Relaxed surfaces of CsAlTiTa4La4O20 (P-1)

Miller indices refer to the conventional cell with roughly a = 5.5 Å, b = 5.5 Å, c = 15.8 Å, alpha = 90.0°, beta = 90.0°, gamma = 90.0°. A slab's termination, or an adsorbate's site, needn't be the most stable one. Unless it was free, the lattice is the bulk crystal's, which may come from another functional.

A (001) slab (2 Al, 2 Cs, 8 La, 40 O, 8 Ta and 2 Ti atoms), relaxed in r2SCAN:
62
Lattice="7.6793 0 0 -0.0044 7.6877 0 0 0 32.3786" pbc="T T F"
Cs 5.776 1.92 8.512
O 4.107 0.023 10.078
O 7.474 0.061 10.099
O 0.071 3.587 10.063
O 3.83 3.622 10.077
Ta 0.039 3.719 11.795
Ta 3.859 3.719 11.812
Ta 0.005 7.593 11.815
Ta 3.885 7.59 11.797
O 1.947 7.499 12.135
O 5.791 3.617 12.234
O 3.944 5.653 12.296
O 7.618 5.651 12.25
O 3.799 1.806 12.412
O 1.946 3.78 12.444
O 0.089 1.811 12.453
O 5.782 7.642 12.529
La 5.777 5.615 14.13
La 1.934 1.739 14.181
La 5.773 1.864 14.169
La 1.946 5.654 14.166
O 4.093 3.797 14.332
O 7.537 3.863 14.277
O 0.319 7.499 14.338
O 3.627 7.563 14.28
O 5.819 7.266 15.939
O 1.982 3.439 15.975
O 7.407 1.812 16.071
O 4.219 1.842 16.159
Ti 0.05 3.749 16.189
Al 3.889 3.749 16.189
O 3.56 5.657 16.219
Al 0.048 7.593 16.189
Ti 3.887 7.593 16.189
O 0.372 5.687 16.307
O 1.96 0.233 16.439
O 5.797 4.059 16.404
O 7.46 0 18.041
O 3.686 3.702 18.047
O 0.241 3.636 18.101
O 4.147 7.624 18.098
La 5.833 1.845 18.213
La 2.002 1.884 18.249
La 2.006 5.635 18.21
La 5.845 5.76 18.198
O 1.992 7.545 19.849
O 5.832 3.719 19.935
O 0.01 5.688 19.926
O 3.979 5.693 19.966
O 0.161 1.848 20.128
O 3.835 1.846 20.082
O 1.988 3.882 20.145
O 5.832 0 20.244
Ta 0.061 3.78 20.584
Ta 3.92 3.78 20.567
Ta 0.09 7.594 20.564
Ta 3.89 7.597 20.581
O 0.028 3.912 22.316
O 3.949 3.877 22.301
O 0.305 7.438 22.28
O 3.672 7.476 22.3
Cs 2.002 5.579 23.867
